Relaxed crystal structures

W11MoO36 (Pmmm), relaxed in r2SCAN+rVV10:
{"group": "Pmmm", "cell": {"a": 3.791, "b": 7.37, "c": 25.523}, "sites": [["W", "1a", 0, 0, 0], ["W", "2r", 0, 0.5, 0.2501], ["W", "4u", 0, 0.25, 0.3751], ["W", "4u", 0, 0.25, 0.125], ["Mo", "1c", 0, 0, 0.5], ["O", "1b", 0.5, 0, 0], ["O", "1d", 0.5, 0, 0.5], ["O", "2q", 0, 0, 0.1431], ["O", "2q", 0, 0, 0.3571], ["O", "2r", 0, 0.5, 0.107], ["O", "2r", 0, 0.5, 0.3932], ["O", "2t", 0.5, 0.5, 0.2501], ["O", "4u", 0, 0.1783, 0.4465], ["O", "4u", 0, 0.1791, 0.0535], ["O", "4u", 0, 0.321, 0.1966], ["O", "4u", 0, 0.3208, 0.3035], ["O", "4v", 0.5, 0.2501, 0.3752], ["O", "4v", 0.5, 0.25, 0.125]]}

W11MoO36 (P1), relaxed in r2SCAN+rVV10:
{"group": "P1", "cell": {"a": 5.25, "b": 15.243, "c": 7.639, "alpha": 90.03, "beta": 87.61, "gamma": 90.03}, "sites": [["Mo", "1a", -0.0043, 0.3398, 0.2989], ["W", "1a", -0.0031, 0.6728, 0.2946], ["W", "1a", -0.0029, 1.0069, 0.2951], ["W", "1a", 0.5085, 0.174, 0.2181], ["W", "1a", 0.5082, 0.5058, 0.2178], ["W", "1a", 0.5084, 0.8399, 0.2184], ["W", "1a", -0.0021, -0.0018, 0.7944], ["W", "1a", -0.0021, 0.3319, 0.7977], ["W", "1a", -0.0022, 0.6644, 0.7944], ["W", "1a", 0.5082, 0.1651, 0.7195], ["W", "1a", 0.5081, 0.4978, 0.7175], ["W", "1a", 0.508, 0.8313, 0.7188], ["O", "1a", 0.2127, 0.0997, 0.3005], ["O", "1a", 0.2111, 0.4319, 0.3026], ["O", "1a", 0.2124, 0.7656, 0.3001], ["O", "1a", 0.703, 0.0702, 0.3006], ["O", "1a", 0.7022, 0.4026, 0.3024], ["O", "1a", 0.7025, 0.7361, 0.2999], ["O", "1a", 0.8043, 0.2368, 0.2122], ["O", "1a", 0.8028, 0.5691, 0.2124], ["O", "1a", 0.8031, 0.9032, 0.2134], ["O", "1a", 0.2948, 0.2668, 0.2128], ["O", "1a", 0.2926, 0.5985, 0.2121], ["O", "1a", 0.2934, 0.9327, 0.213], ["O", "1a", 0.0001, 0.304, 0.5131], ["O", "1a", 0.0003, 0.6387, 0.5136], ["O", "1a", 0.0008, 0.9727, 0.5142], ["O", "1a", 0.5055, 0.1985, 0.5], ["O", "1a", 0.5048, 0.5313, 0.4983], ["O", "1a", 0.5052, 0.8643, 0.4991], ["O", "1a", 0.2125, 0.2383, 0.8018], ["O", "1a", 0.2126, 0.5708, 0.7999], ["O", "1a", 0.2126, 0.9045, 0.7999], ["O", "1a", 0.7034, 0.2676, 0.801], ["O", "1a", 0.7031, 0.5999, 0.7997], ["O", "1a", 0.7033, 0.9337, 0.7995], ["O", "1a", 0.8022, 0.1007, 0.7137], ["O", "1a", 0.802, 0.4334, 0.7111], ["O", "1a", 0.8019, 0.7667, 0.7135], ["O", "1a", 0.2927, 0.0715, 0.7134], ["O", "1a", 0.2921, 0.4043, 0.7113], ["O", "1a", 0.2926, 0.7376, 0.7134], ["O", "1a", 0.0004, 0.0312, 0.0141], ["O", "1a", 0, 0.367, 0.0143], ["O", "1a", 0.0002, 0.6975, 0.0141], ["O", "1a", 0.5051, 0.1392, -0.0008], ["O", "1a", 0.5046, 0.4712, -0.0009], ["O", "1a", 0.5051, 0.8057, -0.0008]]}

W2O4(PO4) (P212121), relaxed in r2SCAN+rVV10:
{"group": "P2_12_12_1", "cell": {"a": 5.27, "b": 6.564, "c": 17.373}, "sites": [["W", "4a", 0.24, 0.088, 0.4557], ["W", "4a", 0.2417, 0.7457, 0.6276], ["P", "4a", 0.2282, 0.4505, 0.3121], ["O", "4a", 0.026, 0.5574, 0.5863], ["O", "4a", 0.034, 0.0482, 0.1804], ["O", "4a", 0.0209, 0.8983, 0.4018], ["O", "4a", 0.0426, 0.7279, 0.0054], ["O", "4a", 0.062, 0.4031, 0.8359], ["O", "4a", 0.2295, 0.6068, 0.728], ["O", "4a", 0.2394, 0.2576, 0.3614], ["O", "4a", 0.2442, 0.9094, 0.5408]]}

ZrWO4 (I41/amd), relaxed in r2SCAN+rVV10:
{"group": "I4_1/amd", "origin": 2, "cell": {"a": 5.003, "c": 10.018}, "sites": [["Zr", "4a", 0, 0.75, 0.125], ["W", "4b", 0, 0.25, 0.375], ["O", "16f", 0.2572, 0, 0]]}

ZrWO4 (P2/c), relaxed in r2SCAN+rVV10:
{"group": "P2/c", "cell": {"a": 4.838, "b": 5.667, "c": 5.241, "beta": 94.15}, "sites": [["Zr", "2f", 0.5, 0.6719, 0.25], ["W", "2e", 0, 0.1433, 0.25], ["O", "4g", 0.2267, 0.8773, 0.4257], ["O", "4g", 0.2678, 0.376, 0.4015]]}

ZrWO4 (P-1), relaxed in r2SCAN+rVV10:
{"group": "P-1", "cell": {"a": 4.833, "b": 5.604, "c": 5.161, "alpha": 92.9, "beta": 96.99, "gamma": 88.36}, "sites": [["Zr", "2i", 0.4715, 0.6764, 0.2672], ["W", "2i", 0.0037, 0.1247, 0.205], ["O", "2i", 0.2532, 0.1445, 0.9203], ["O", "2i", 0.2182, 0.9026, 0.4585], ["O", "2i", 0.2699, 0.3777, 0.3842], ["O", "2i", 0.7368, 0.3749, 0.1112]]}
